Relaxed point defects in Cu2MoO4 (Fddd)

Each is one defect in a periodic cell, named by the atoms that it adds and removes. Nearby atoms may have rearranged, and its site needn't be the most stable one. Unless it was free, the lattice is the bulk crystal's, which may come from another functional.

One interstitial Mg atom (Cu20MgMo10O40, charge -1, atomic moments summing to 0.9 μB), loosely relaxed in r2SCAN:
71
Lattice="0 0 9.9495 -8.9169 -4.63 4.9747 4.4584 -9.26 4.9747" pbc="T T T"
O -2.323 -2.578 2.344
Cu -1.095 -1.217 2.392
Cu 0.987 -3.074 2.56
O -2.181 -4.689 4.845
Cu -3.497 -3.442 4.864
O -0.053 -6.557 4.967
O -6.758 -4.521 5.068
Cu -1.149 -1.383 5.075
O 0.301 -2.447 5.279
Mo -3.321 -8.151 6.098
Mo 1.244 -3.537 6.334
O -4.422 -9.165 7.069
O -2.381 -7.122 7.194
Cu 1.12 -8.01 7.34
O -6.685 -6.412 7.317
Cu -1.01 -5.927 7.329
O 0.041 -9.463 7.448
O 0.179 -4.534 7.369
O -4.702 -4.418 7.493
Cu -3.494 -3.08 7.486
O 2.324 -6.671 7.598
O -2.107 -1.933 7.62
Mo -5.734 -5.462 8.492
Mo -1.095 -10.262 8.552
Mo -1.089 -0.987 8.723
O -4.672 -6.548 9.357
O -0.339 -11.458 9.615
O -1.936 -9.066 9.556
O -6.805 -4.606 9.625
O -0.119 -2.021 9.789
Cu -0.716 -5.577 9.91
O 2.059 -4.882 9.936
Cu 0.961 -3.458 9.921
O -4.134 -11.664 9.98
O -2.06 -4.346 9.981
O 1.854 -9.577 10.135
O -4.294 -2.608 10.117
Cu -5.187 -10.18 10.227
O -6.692 -9.141 10.2
Cu -3.968 -8.002 10.258
O 3.382 -7.489 10.289
O 0.15 -7.153 10.281
Mo -3.29 -12.764 11.1
Mo -3.202 -3.599 11.121
Mo 1.434 -8.203 11.216
Mg -1.514 -7.984 11.211
O -4.091 -4.829 12.019
O -4.446 -13.671 12.111
O -0.046 -8.998 12.137
O -2.319 -11.794 12.215
Cu -4.728 -6.636 12.193
Cu -3.851 -9.037 12.251
Cu -1.034 -10.514 12.364
O -6.542 -7.3 12.358
O 4.409 -9.279 12.634
O 2.12 -7.273 12.65
O -1.849 -6.644 12.623
O -0.024 -4.524 12.823
O -4.326 -10.037 13.733
Mo -1.038 -5.602 13.782
Mo -5.879 -10.743 14.1
Cu 1.264 -7.813 14.685
O 2.39 -9.256 14.785
O -4.243 -7.126 14.915
Cu -5.489 -5.808 14.872
Cu -3.977 -13.147 15.015
Cu -0.971 -10.454 14.993
O -2.143 -9.074 15.107
O -2.233 -11.099 17.425
Cu -3.498 -12.399 17.495
Cu -5.513 -10.563 17.499

One interstitial Mg atom (Cu20MgMo10O40, charge -2), loosely relaxed in r2SCAN:
71
Lattice="0 0 9.9495 -8.9169 -4.63 4.9747 4.4584 -9.26 4.9747" pbc="T T T"
O -2.273 -2.44 2.261
Cu -0.887 -1.249 2.427
Cu 1.04 -3.364 2.528
O -0.164 -6.725 4.809
O -2.169 -4.705 4.83
Cu -3.451 -3.429 4.813
Cu -5.362 -5.667 4.881
O -6.667 -4.422 5.032
Cu -1.082 -1.337 5.048
O 0.328 -2.436 5.291
Mo -3.23 -8.019 6.07
Mo 1.365 -3.444 6.333
O -2.152 -7 7.035
O -0.27 -9.686 7.177
O -4.288 -8.842 7.229
Cu 0.813 -8.226 7.277
O -8.541 -4.548 7.316
Cu -0.784 -5.836 7.364
O -4.926 -4.536 7.373
Cu -3.64 -3.267 7.421
O 0.38 -4.412 7.484
O -6.564 -6.782 7.625
O -2.188 -2.232 7.645
O 1.968 -6.928 7.738
O -2.516 -11.24 7.846
Mo -1.208 -10.316 8.572
Mo -5.663 -5.612 8.596
Mo -1.338 -1.045 8.633
Mo 2.609 -6.212 9.257
O -4.376 -6.455 9.449
O 0.032 -1.774 9.491
O -0.236 -11.392 9.576
O -1.856 -8.983 9.568
O -6.697 -4.712 9.724
Cu 1.003 -3.265 9.855
Cu -0.594 -5.492 9.979
O -1.976 -4.293 10.017
O 2.019 -4.732 10.133
O -4.334 -2.683 10.096
O -4.335 -11.861 10.16
O 1.989 -9.467 10.17
O -6.676 -9.136 10.189
Cu -3.826 -8.111 10.24
Cu -5.167 -10.208 10.282
O 0.303 -7.082 10.283
Mo -3.155 -3.55 11.123
Mo -3.173 -12.753 11.164
Mg -1.267 -7.964 11.207
Mo 1.786 -8.001 11.229
O -2.198 -11.582 12.08
O -3.979 -4.754 12.112
O -6.354 -7.126 12.198
Cu -4.372 -6.764 12.24
Cu -3.969 -9.216 12.257
O 0.172 -8.827 12.294
Cu -0.86 -10.365 12.394
O 3.646 -9.027 12.449
O 2.163 -6.81 12.561
O -2.066 -6.744 12.583
O -0.178 -4.669 12.665
O -4.747 -10.21 13.615
Mo -1.153 -5.702 13.711
Cu 0.675 -8.36 14.369
O 2.041 -9.582 14.801
O -4.152 -7.017 14.858
Cu -3.789 -13.052 15.011
Cu -0.933 -10.433 15.01
O -2.257 -9.155 15.073
O -5.309 -12.038 15.33
Cu -3.97 -12.313 17.552
Cu -5.518 -10.115 17.587

One interstitial Zn atom (Cu20Mo10O40Zn, charge +2), loosely relaxed in r2SCAN:
71
Lattice="0 0 9.9495 -8.9169 -4.63 4.9747 4.4584 -9.26 4.9747" pbc="T T T"
O -2.438 -2.487 2.2
Cu 1.298 -3.427 2.472
Cu 0.13 -1.267 3.621
O -0.054 -6.737 4.745
O -2.038 -4.76 4.714
Cu -3.328 -3.501 4.805
Cu -5.7 -5.916 5.094
O 2.079 -4.488 5.1
O 0.096 -2.434 5.093
O -6.958 -4.602 5.225
Cu -1.557 -1.557 5.397
Mo -3.418 -8.234 6.201
Mo 1.066 -3.533 6.18
Zn 2.259 -9.849 6.943
O -0.02 -4.532 7.142
O 4.193 -9.325 7.235
O -4.467 -9.22 7.239
O -2.314 -7.35 7.298
Cu -1.145 -5.952 7.289
Cu -3.203 -3.366 7.44
O -6.414 -6.693 7.495
O 2.306 -6.488 7.538
O -2.013 -1.979 7.46
O 0.268 -9.45 7.589
Cu 0.992 -7.748 7.604
O -4.416 -4.695 7.621
Mo -0.957 -10.376 8.599
Mo -5.422 -5.732 8.638
Mo -1.067 -1.049 8.671
O -1.924 -9.347 9.643
O -0.045 -2.13 9.582
O -0.189 -11.528 9.682
O -4.467 -6.761 9.708
O -6.534 -4.813 9.687
Cu -3.105 -7.967 9.77
Cu 1.331 -3.291 9.777
Cu -1.218 -5.912 9.93
Cu -5.756 -10.579 9.976
O 0.118 -7.144 9.969
O -2.388 -4.53 10.047
O -4.508 -11.897 10.116
O -4.454 -2.623 10.069
O 1.821 -9.336 10.18
Mo -3.419 -3.588 11.13
Mo -3.559 -12.893 11.21
Mo 0.91 -8.2 11.176
O -0.2 -9.116 12.214
O -4.368 -4.604 12.23
O -2.586 -11.87 12.274
O 1.985 -7.28 12.269
O -6.863 -7.234 12.302
Cu -1.441 -10.443 12.368
Cu -3.187 -8.052 12.435
Cu -5.563 -5.962 12.393
O -1.973 -6.7 12.462
O -4.429 -9.354 12.621
O 0.029 -4.709 12.578
O 4.366 -9.195 12.705
Mo -1.008 -5.726 13.592
Mo -5.498 -10.31 13.652
O -4.628 -11.493 14.652
Cu -3.284 -12.711 14.757
O -6.406 -9.303 14.795
Cu 1.237 -8.001 14.781
O 2.316 -9.491 14.898
Cu -1.363 -10.68 14.971
O -2.498 -9.256 15.032
O -4.327 -7.108 15.131
Cu -5.69 -10.569 17.285
Cu -3.337 -12.502 17.402
O -2.011 -11.247 17.415

One interstitial Zn atom (Cu20Mo10O40Zn), loosely relaxed in r2SCAN:
71
Lattice="0 0 9.9495 -8.9169 -4.63 4.9747 4.4584 -9.26 4.9747" pbc="T T T"
Cu -1.502 -1.102 2.328
O -0.002 -0.015 2.321
O -2.463 -2.692 2.413
Cu 1.266 -3.412 2.55
Cu 1.605 -7.659 4.643
O -0.091 -6.719 4.693
O -2.119 -4.756 4.734
Cu -3.275 -3.374 4.924
O 0.142 -2.626 4.913
Cu -1.21 -1.386 5.01
Cu -5.618 -5.846 5.113
O -6.747 -4.437 5.296
Mo 1.035 -3.574 6.137
Mo -3.44 -8.198 6.259
O 0.161 -4.836 6.995
Cu 1.386 -8.271 7.12
O -4.521 -9.153 7.281
Cu -1.14 -6.027 7.348
O -1.335 -2.553 7.317
O -2.411 -7.311 7.415
Cu -2.731 -3.77 7.435
O -6.406 -6.694 7.564
O -4.26 -4.766 7.671
O 2.322 -6.758 7.78
O -0.013 -9.143 8.24
Mo -0.723 -1.205 8.326
Mo -5.415 -5.691 8.654
Mo -1.081 -10.345 8.895
O -6.435 -4.596 9.606
O -4.563 -6.702 9.835
O -0.003 -1.843 9.824
O -2.358 -9.581 9.88
Cu -3.404 -8.097 9.943
Cu 1.264 -3.181 9.91
O -0.156 -11.418 9.966
Cu -1.157 -5.971 10.037
O -4.54 -11.969 10.113
Cu -5.58 -10.482 10.128
O -2.331 -4.587 10.148
O -6.609 -8.99 10.167
O 0.192 -7.174 10.205
O -4.215 -2.42 10.175
O 2.162 -9.254 10.439
Mo -3.405 -3.685 11.229
Mo -3.48 -12.836 11.259
Mo 1.044 -8.217 11.34
O -4.539 -4.65 12.174
O -0.144 -9.154 12.254
O -2.672 -11.734 12.404
O -7.155 -7.161 12.385
Cu -5.829 -5.902 12.427
O -8.615 -4.716 12.391
Cu -1.481 -10.357 12.48
Cu -3.31 -8.075 12.542
O 1.903 -7.132 12.504
O -2.09 -6.713 12.507
O -0.039 -4.689 12.586
O -4.609 -9.35 12.681
Mo -1.083 -5.713 13.601
Mo -5.609 -10.349 13.771
O 2.288 -9.556 13.781
Cu -3.231 -12.537 14.72
O -6.608 -9.311 14.817
O -4.623 -11.364 14.851
O -2.47 -9.222 15.137
O -4.32 -7.111 15.115
Cu -1.345 -10.67 15.211
Zn 1.15 -9.878 15.456
Cu -2.919 -12.653 17.307
O -1.761 -11.239 17.415
Cu -5.836 -10.378 17.423

One interstitial Zn atom (Cu20Mo10O40Zn, charge -1, atomic moments summing to 0.9 μB), loosely relaxed in r2SCAN:
71
Lattice="0 0 9.9495 -8.9169 -4.63 4.9747 4.4584 -9.26 4.9747" pbc="T T T"
Cu -1.429 -1.193 2.188
O -2.498 -2.682 2.411
Cu 1.11 -3.349 2.661
O -0.274 -6.744 4.67
O -2.239 -4.752 4.708
Cu 1.573 -7.365 4.777
O 0.089 -2.705 4.779
Cu -3.315 -3.32 4.958
Cu -1.24 -1.431 4.971
Cu -5.705 -5.875 5.093
O -6.777 -4.395 5.2
Mo 0.874 -3.519 6.215
Mo -3.449 -8.203 6.288
Cu 1.44 -8.352 6.973
O 0.36 -5.04 7
O 4.417 -9.255 7.146
O -1.092 -2.92 7.173
O -4.515 -9.186 7.298
O -2.421 -7.302 7.441
Cu -1.051 -6.106 7.36
Cu -2.641 -3.938 7.398
O -6.486 -6.677 7.607
O -4.281 -4.766 7.637
O 2.353 -6.95 7.924
Mo -0.51 -1.401 8.11
O 0.116 -9.132 8.189
Mo -5.443 -5.664 8.64
Mo -1.011 -10.257 8.887
O -6.42 -4.538 9.598
O -4.558 -6.646 9.817
O -0.042 -1.895 9.799
O -2.245 -9.423 9.857
Cu -3.34 -7.985 9.921
O 2.218 -4.758 9.884
O -0.171 -11.345 10.013
Cu 1.188 -3.251 9.994
O -4.468 -11.732 10.148
Cu -1.075 -5.98 10.142
O -4.16 -2.366 10.107
Cu -5.559 -10.259 10.217
O -2.301 -4.602 10.184
O -6.616 -8.786 10.303
O 2.15 -9.309 10.489
O 0.245 -7.22 10.461
Mo -3.482 -12.783 11.194
Mo -3.413 -3.638 11.173
Mo 1.113 -8.322 11.535
O -4.597 -4.601 12.062
O -2.65 -11.801 12.433
O -0.171 -9.187 12.39
Cu -5.898 -5.849 12.401
O -8.607 -4.607 12.372
Cu -1.462 -10.434 12.541
Cu -3.496 -8.053 12.527
O -7.317 -7.044 12.502
O -2.257 -6.707 12.483
O -0.129 -4.722 12.572
O -4.724 -9.396 12.674
O 1.988 -7.231 12.709
O 2.28 -9.991 13.356
Mo -1.225 -5.718 13.568
Mo -5.664 -10.402 13.825
Cu -3.163 -12.433 14.745
O -4.573 -11.283 14.921
Zn 1.421 -9.748 15.057
Cu -1.244 -10.58 15.199
O -2.445 -9.189 15.164
O -4.38 -7.127 15.172
Cu -2.924 -12.544 17.333
O -1.737 -11.155 17.437
Cu -5.777 -10.453 17.536

One interstitial Zn atom (Cu20Mo10O40Zn, charge +1, atomic moments summing to 0.8 μB), loosely relaxed in r2SCAN:
71
Lattice="0 0 9.9495 -8.9169 -4.63 4.9747 4.4584 -9.26 4.9747" pbc="T T T"
O -2.398 -2.294 2.112
O -0.035 -0.155 2.09
Cu 1.325 -3.552 2.497
Cu 0.187 -1.302 3.568
Cu -3.311 -3.504 4.75
O -0.061 -6.807 4.769
O -2.017 -4.77 4.77
Cu 1.221 -8.107 4.96
O -6.828 -4.469 5.011
O 2.063 -4.501 5.064
O 0.099 -2.43 5.076
Cu -1.541 -1.506 5.275
Mo -3.413 -8.145 6.224
Mo 1.106 -3.493 6.159
Zn 2.392 -9.651 6.822
O 0.032 -4.441 7.185
O -4.441 -9.124 7.294
O -2.382 -7.161 7.29
Cu -1.197 -5.778 7.333
Cu -3.134 -3.539 7.384
O -1.943 -2.164 7.365
Cu 0.99 -7.884 7.599
O -6.424 -6.781 7.564
O 2.168 -6.458 7.643
O -4.45 -4.757 7.595
O -0.097 -0.064 7.555
O -0.276 -9.217 7.815
Mo -1.019 -1.188 8.547
Mo -1.207 -10.414 8.721
Mo -5.415 -5.786 8.655
O 0.044 -2.16 9.547
O -0.161 -11.527 9.62
O -6.524 -4.849 9.685
O -4.439 -6.755 9.769
Cu 1.367 -3.354 9.842
Cu -3.25 -8.115 9.934
Cu -5.785 -10.607 9.983
O -2.224 -9.615 9.952
Cu -1.2 -5.805 9.959
O -2.314 -4.37 10.001
O -4.532 -11.917 10.11
O 0.027 -7.134 10.098
O -4.484 -2.581 10.07
O 1.846 -9.275 10.209
Mo -3.431 -12.874 11.105
Mo -3.361 -3.461 11.111
Mo 0.935 -8.167 11.233
O -2.495 -11.878 12.226
O -6.758 -7.168 12.196
O -4.241 -4.521 12.234
O -0.11 -9.113 12.318
O 2.033 -7.204 12.256
Cu -5.451 -5.892 12.318
Cu -1.398 -10.413 12.38
Cu -3.245 -8.087 12.532
O -2.039 -6.733 12.548
O -4.486 -9.401 12.643
O -0.002 -4.782 12.584
Mo -1.021 -5.779 13.643
Mo -5.547 -10.349 13.695
O -4.663 -11.596 14.601
O 2.31 -9.605 14.649
Cu -3.305 -12.783 14.732
O -6.374 -9.359 14.927
Cu -5.615 -5.814 14.919
Cu -1.348 -10.599 15.003
O -2.471 -9.174 15.076
O -4.335 -7.082 15.096
Cu -3.394 -12.587 17.339
Cu -5.673 -10.47 17.303
O -2.152 -11.283 17.43

One interstitial Zn atom (Cu20Mo10O40Zn, charge -2), loosely relaxed in r2SCAN:
71
Lattice="0 0 9.9495 -8.9169 -4.63 4.9747 4.4584 -9.26 4.9747" pbc="T T T"
O -2.649 -2.313 2.32
Cu -1.386 -0.988 2.342
Cu 0.745 -3.417 2.454
O -4.467 -2.325 4.825
Cu -3.496 -3.883 4.872
O -0.064 -2.567 4.897
Cu -1.15 -1.095 4.922
O 0.136 -6.875 4.974
O -2.03 -4.971 5.107
O 2.057 -4.512 5.099
O -6.742 -4.471 5.323
O -4.561 -7.056 6.024
Mo 1.035 -3.403 6.044
Mo -3.281 -8.083 6.657
O -6.991 -6.665 7.304
O 0.165 -4.305 7.321
Cu -1.063 -5.635 7.514
Cu -3.326 -3.48 7.458
O -2.037 -2.166 7.472
O -0.116 -0.068 7.523
O -3.973 -9.437 7.626
Cu 1.273 -8.129 7.64
O -2.143 -7.096 7.604
O 2.468 -6.738 7.643
O -4.686 -4.694 7.57
O -0.064 -9.348 7.855
Mo -5.76 -5.897 8.342
Mo -0.993 -1.215 8.557
Mo -1.007 -10.557 8.758
O -4.811 -7.153 9.144
O 0.168 -2.152 9.484
O -6.66 -5.032 9.598
Cu -3.509 -8.445 9.692
O -2.123 -9.725 9.866
O -2.065 -3.937 9.875
Cu 1.237 -3.557 9.85
O -4.364 -11.784 10.042
O 2.377 -4.96 10.023
Cu -5.603 -10.45 10.074
O 2.121 -8.978 10.072
Cu -1.127 -5.548 10.132
O 0.134 -6.929 10.225
Mo -3.349 -3.114 10.819
Mo -3.388 -12.718 11.211
Mo 1.123 -8.022 11.202
Zn -3.136 -6.552 11.19
O -4.311 -4.48 11.389
O -6.911 -6.841 11.835
O -4.463 -13.688 12.245
O 0.088 -9.085 12.176
O -2.49 -11.648 12.316
Cu -1.209 -10.353 12.307
O 2.156 -7.135 12.346
Cu -5.472 -5.667 12.353
O -0.298 -4.893 12.643
O -4.568 -9.24 12.956
O -2.126 -6.99 13.108
Cu -4.137 -7.381 13.327
Mo -5.501 -10.444 13.825
Mo -1.007 -5.917 13.937
O 0.087 -11.351 14.731
Cu -5.338 -5.735 14.7
Cu -3.385 -12.943 14.799
O -4.466 -11.487 14.837
O 2.489 -9.628 14.771
Cu -1.118 -10.006 14.895
Cu 1.278 -8.279 14.951
O -2.434 -8.805 15.221
Cu -3.14 -12.838 17.42
O -1.83 -11.578 17.496
Cu -5.323 -10.661 17.465

One interstitial B atom (BCu20Mo10O40, charge +3), loosely relaxed in r2SCAN:
71
Lattice="0 0 9.9495 -8.9169 -4.63 4.9747 4.4584 -9.26 4.9747" pbc="T T T"
O -2.203 -2.289 2.184
Cu -0.938 -0.992 2.374
Cu 0.905 -3.638 2.564
O -2.426 -5.389 4.411
O -0.137 -7.077 4.6
Cu -3.647 -3.979 4.629
O -6.834 -4.238 5.05
Cu -5.68 -5.65 5.115
O 2.079 -4.334 5.113
Cu -0.862 -0.759 5.074
O 0.016 -2.366 5.242
Mo -3.356 -7.954 6.228
Mo 1.146 -3.309 6.231
O -2.301 -6.848 7.103
Cu -1.113 -5.509 7.339
Cu 1.394 -8.527 7.405
O 2.512 -7.071 7.448
O 0.287 -4.348 7.435
O -3.964 -9.108 7.467
O -4.749 -4.877 7.507
Cu -3.44 -3.585 7.502
O -2.235 -2.205 7.64
O -0.097 -0.266 7.632
O -6.842 -6.868 7.695
O -0.087 -9.524 7.807
O -2.22 -11.347 8.068
Mo -5.7 -5.881 8.641
Mo -1.079 -1.332 8.677
Mo -1.047 -10.416 8.968
O -4.628 -6.934 9.553
O -0.065 -2.446 9.61
O 0.014 -11.541 9.787
Cu -3.495 -8.349 9.769
Cu 0.722 -4.135 9.76
Cu -1.43 -5.588 9.902
O -6.513 -4.861 9.865
O 1.768 -5.759 9.975
O -2.637 -4.235 9.985
O 2.393 -8.63 10.104
O -1.808 -9.126 10.248
Cu -5.412 -10.079 10.266
O -0.411 -7.108 10.277
O -4.127 -11.341 10.483
Mo 1.424 -7.496 11.011
B -1.076 -8.139 11.082
Mo -3.409 -3.195 11.206
Mo -3.132 -12.543 11.329
O 0.112 -8.759 11.767
O -1.954 -7.497 12.11
O -6.73 -6.877 12.135
O -1.943 -11.672 12.317
O -4.09 -13.603 12.394
O 2.33 -6.962 12.403
Cu -5.613 -5.467 12.354
O -4.315 -4.177 12.417
Cu -0.512 -10.472 12.452
Cu -3.607 -8.339 12.463
O -0.229 -5.086 12.563
O -5.147 -9.213 12.883
Mo -1.212 -6.255 13.446
Mo -5.749 -10.659 13.675
O -4.431 -11.406 14.556
Cu -3.29 -12.79 14.847
O 2.476 -9.588 14.823
O -2.453 -8.754 14.84
Cu 1.096 -8.397 14.771
Cu -1.146 -10.018 14.956
O -0.032 -11.398 15.267
O -4.685 -7.139 15.366
Cu -3.287 -12.824 17.727
Cu -5.188 -10.452 17.68

One interstitial B atom (BCu20Mo10O40, charge +1), loosely relaxed in r2SCAN:
71
Lattice="0 0 9.9495 -8.9169 -4.63 4.9747 4.4584 -9.26 4.9747" pbc="T T T"
O -2.289 -2.555 2.332
Cu -1.061 -1.231 2.446
Cu 1.18 -3.417 2.469
Mo -0.991 -5.616 3.959
O -2.058 -4.634 4.946
Cu 1.329 -7.874 5.001
O 0.006 -6.612 5.007
Cu -3.276 -3.277 4.969
Cu -1.177 -1.319 5.118
O -6.76 -4.567 5.175
O 2.124 -4.578 5.25
O 0.157 -2.562 5.155
Mo -3.338 -8.15 6.144
Mo 1.136 -3.531 6.277
O -4.403 -9.111 7.16
O -2.416 -7.061 7.186
O -6.502 -6.727 7.382
Cu -1.207 -5.734 7.415
O 0.097 -4.465 7.379
O -0.154 -9.387 7.615
Cu 1.078 -8.073 7.559
O 2.356 -6.798 7.598
Cu -3.24 -3.503 7.579
O -2.112 -2.094 7.632
O -0.052 -0.198 7.578
O -4.441 -4.842 7.656
Mo -1.165 -10.461 8.606
Mo -5.525 -5.863 8.61
Mo -1.069 -1.122 8.693
O -2.355 -9.541 9.501
O -4.634 -7.012 9.594
O -6.532 -4.892 9.711
O -0.182 -11.343 9.806
Cu 1.197 -3.414 9.83
O -0.094 -2.132 9.78
O 0.35 -7.056 9.869
O -4.227 -2.536 10.038
O -4.331 -11.861 10.084
Cu -5.614 -10.576 10.055
Cu -1.299 -6.163 10.072
O -2.231 -4.536 10.128
O 1.984 -9.329 10.312
Cu -3.092 -7.863 10.302
Mo 1.071 -8.074 11.117
Mo -3.312 -12.808 11.186
Mo -3.263 -3.527 11.154
B -1.755 -7.574 11.718
O -0.646 -8.503 11.949
O -2.332 -11.765 12.244
Cu -1.465 -10.171 12.24
O 2.034 -7.093 12.217
O -4.262 -4.562 12.19
O -4.31 -13.778 12.29
O -6.781 -7.146 12.311
Cu -5.544 -5.829 12.287
O -4.578 -9.445 12.635
Cu -3.763 -7.771 12.831
O -2.052 -6.756 12.831
O -0.016 -4.718 12.773
Mo -5.572 -10.463 13.689
O -4.576 -11.506 14.728
O 2.395 -9.323 14.687
Cu -3.309 -12.815 14.771
O -6.544 -9.434 14.768
O -4.256 -7.219 14.824
Cu -5.597 -5.958 14.945
Cu -1.071 -10.536 14.974
O -2.254 -9.176 15.145
Cu -5.672 -10.382 17.335
Cu -3.204 -12.854 17.367
O -1.95 -11.557 17.389

One interstitial B atom (BCu20Mo10O40, charge -1), loosely relaxed in r2SCAN:
71
Lattice="0 0 9.9495 -8.9169 -4.63 4.9747 4.4584 -9.26 4.9747" pbc="T T T"
O -2.475 -2.543 2.317
Cu -1.16 -1.302 2.481
Cu 0.995 -3.422 2.556
Mo -1.176 -5.599 4.027
Cu 1.25 -7.786 4.916
O -0.057 -6.523 5.066
O -6.835 -4.567 5.138
O -2.13 -4.537 5.083
Cu -3.377 -3.218 5.054
O 2.09 -4.429 5.211
Cu -1.364 -1.304 5.2
O 0.019 -2.498 5.265
Mo -3.362 -8.237 6.27
Mo 1.045 -3.509 6.307
O -4.504 -9.159 7.254
O -2.344 -7.232 7.334
O 2.548 -6.504 7.281
O 0.084 -4.545 7.376
Cu 1.235 -7.843 7.48
O -6.622 -6.772 7.538
Cu -1.037 -5.979 7.483
O 0.145 -9.324 7.644
O -4.624 -4.712 7.632
Cu -3.553 -3.208 7.64
O -2.158 -1.998 7.631
O 0 -0.067 7.633
Mo -0.994 -10.461 8.406
Mo -5.581 -5.822 8.633
Mo -1.102 -1.004 8.666
O -2.343 -9.554 9.017
O -4.504 -6.886 9.528
O 1.278 -6.759 9.499
O -0.301 -11.319 9.815
O -6.599 -4.9 9.779
O -0.183 -2.039 9.779
Cu 1.217 -3.217 9.857
O -4.197 -2.681 9.884
Cu -2.984 -7.97 10.023
O -4.349 -11.781 10.159
Cu -5.728 -10.55 10.218
O -2.076 -4.604 10.189
O 1.855 -9.262 10.373
Cu -1.181 -6.267 10.37
Mo 1.042 -7.777 10.932
Mo -3.251 -3.628 11.086
Mo -3.389 -12.842 11.197
B -1.363 -8.056 11.214
O -0.429 -8.915 11.775
O -4.274 -4.695 12.045
O -4.415 -13.853 12.234
Cu -1.226 -10.536 12.257
O -2.392 -11.926 12.355
Cu -3.076 -8.294 12.36
O -6.902 -7.131 12.391
O 1.762 -6.994 12.352
Cu -5.645 -5.824 12.352
O -0.306 -4.681 12.712
O -4.38 -9.446 12.992
O -2.256 -6.731 13.207
Mo -5.639 -10.392 13.766
O 2.357 -9.209 14.648
Cu -3.43 -12.846 14.785
O -4.753 -11.578 14.773
O -6.428 -9.141 14.776
Cu -1.149 -10.717 14.961
Cu -5.626 -5.932 15.017
O -2.327 -9.316 15.244
O -4.279 -7.147 15.173
O -1.631 -11.654 17.152
Cu -2.987 -12.898 17.322
Cu -5.886 -10.31 17.481

One interstitial B atom (BCu20Mo10O40, charge -3), loosely relaxed in r2SCAN:
71
Lattice="0 0 9.9495 -8.9169 -4.63 4.9747 4.4584 -9.26 4.9747" pbc="T T T"
Cu -1.032 -1.412 2.213
Cu 1.158 -3.731 2.571
Mo -0.981 -5.897 4.06
Cu -3.525 -3.759 4.754
Cu -1.126 -0.963 4.91
Cu -5.461 -5.712 5.016
O -2.023 -4.785 4.975
Cu 1.237 -8.028 5.125
O -6.798 -4.425 5.067
O 0.086 -2.317 5.118
O 0.121 -6.618 5.286
Mo -3.32 -8.103 6.35
Mo 1.097 -3.249 6.258
O -8.834 -4.595 7.098
O -2.337 -6.965 7.291
O -4.778 -4.703 7.329
O 0.115 -4.229 7.382
O 0.369 -9.864 7.546
O -4.332 -9.042 7.473
Cu -1.245 -5.488 7.536
O -2.163 -2.137 7.472
Cu 1.636 -8.519 7.646
O -6.565 -6.989 7.566
Cu -3.289 -3.613 7.562
O 2.636 -6.953 7.682
Mo -5.739 -5.688 8.478
Mo -0.878 -10.661 8.561
Mo -1.21 -1.162 8.595
O -1.768 -9.395 9.391
O -6.905 -4.724 9.404
O -2.349 -4.144 9.495
O -4.574 -6.272 9.721
O 2.138 -4.855 9.733
O -0.108 -2.048 9.668
Cu 0.948 -3.503 9.837
O -0.2 -11.573 9.925
O -4.483 -11.792 9.995
O 2.041 -8.918 9.971
Cu -5.678 -10.408 10.079
Cu -1.582 -5.815 10.144
Cu -2.56 -7.965 10.235
O -4.658 -2.919 10.151
O -6.745 -8.943 10.271
O 0.024 -6.9 10.26
B -3.64 -6.298 10.82
Mo -3.423 -12.736 11.077
Mo -3.338 -3.759 11.07
Mo 1.062 -7.987 11.176
O -1.994 -2.93 11.955
O 0.059 -9.094 12.144
O -2.548 -11.629 12.162
O -6.81 -6.792 12.193
Cu -1.29 -10.307 12.28
Cu -3.679 -7.689 12.309
O 2.09 -7.074 12.309
Cu -5.167 -5.77 12.342
O 4.203 -9.347 12.518
O -0.053 -5.076 12.719
O -4.294 -4.078 12.679
O -4.523 -9.315 12.898
O -1.975 -7.144 13.319
Mo -5.56 -10.401 13.797
O 2.215 -9.485 14.664
Cu -3.454 -12.581 14.853
O -4.618 -11.215 15.093
Cu -1.288 -10.723 15.128
O -4.368 -7.181 15.196
O -2.284 -9.211 15.377
Cu -3.399 -12.733 17.433
Cu -5.613 -10.344 17.417
O -2.1 -11.478 17.486

One interstitial B atom (BCu20Mo10O40, charge -2, atomic moments summing to 0.8 μB), loosely relaxed in r2SCAN:
71
Lattice="0 0 9.9495 -8.9169 -4.63 4.9747 4.4584 -9.26 4.9747" pbc="T T T"
O -2.509 -2.547 2.334
Cu -1.236 -1.263 2.473
Cu 1.017 -3.447 2.582
Mo -1.182 -5.625 4.043
Cu 1.255 -7.819 4.916
O -0.053 -6.559 5.065
O -6.855 -4.583 5.093
O -2.124 -4.584 5.138
Cu -3.342 -3.241 5.083
O 2.082 -4.424 5.214
Cu -1.365 -1.29 5.158
O 0.012 -2.485 5.29
Mo -3.371 -8.223 6.331
Mo 1.044 -3.507 6.318
O -4.518 -9.111 7.338
O 2.631 -6.553 7.257
O -2.332 -7.231 7.388
O 0.095 -4.554 7.387
Cu 1.29 -7.865 7.478
Cu -1.009 -5.998 7.531
O 0.165 -9.331 7.617
O -6.63 -6.763 7.558
O -4.624 -4.702 7.625
O -2.185 -1.981 7.602
O 0.006 -0.09 7.592
Cu -3.643 -3.128 7.657
Mo -0.957 -10.476 8.392
Mo -5.562 -5.819 8.635
Mo -1.094 -1.022 8.633
O -2.304 -9.572 9.017
O 1.276 -6.69 9.37
O -4.478 -6.879 9.532
O -0.179 -2.088 9.723
O -0.247 -11.334 9.786
O -6.558 -4.872 9.779
Cu 1.217 -3.262 9.897
O -4.203 -2.702 9.892
Cu -2.972 -7.998 10.031
O -4.354 -11.782 10.075
Cu -5.747 -10.562 10.234
O -2.064 -4.614 10.209
O 1.882 -9.213 10.28
Cu -1.196 -6.292 10.38
Mo 1.055 -7.731 10.852
Mo -3.427 -12.85 11.136
Mo -3.255 -3.646 11.095
B -1.356 -8.094 11.251
O -0.372 -8.91 11.78
O -4.266 -4.724 12.057
O -4.459 -13.86 12.169
O -2.435 -11.919 12.277
Cu -1.297 -10.474 12.341
O 1.703 -6.908 12.299
Cu -3.065 -8.387 12.353
O -6.901 -7.141 12.409
Cu -5.625 -5.859 12.368
O -0.324 -4.661 12.756
O -4.519 -9.336 12.999
O -2.264 -6.741 13.202
Mo -5.681 -10.396 13.81
O 2.386 -9.22 14.629
Cu -3.292 -12.731 14.743
O -4.674 -11.541 14.755
Cu -1.238 -10.785 14.92
O -6.4 -9.157 14.928
Cu -5.628 -5.933 15.027
O -4.264 -7.12 15.225
O -2.359 -9.339 15.333
O -1.61 -11.682 17.157
Cu -2.974 -12.921 17.308
Cu -5.955 -10.218 17.456
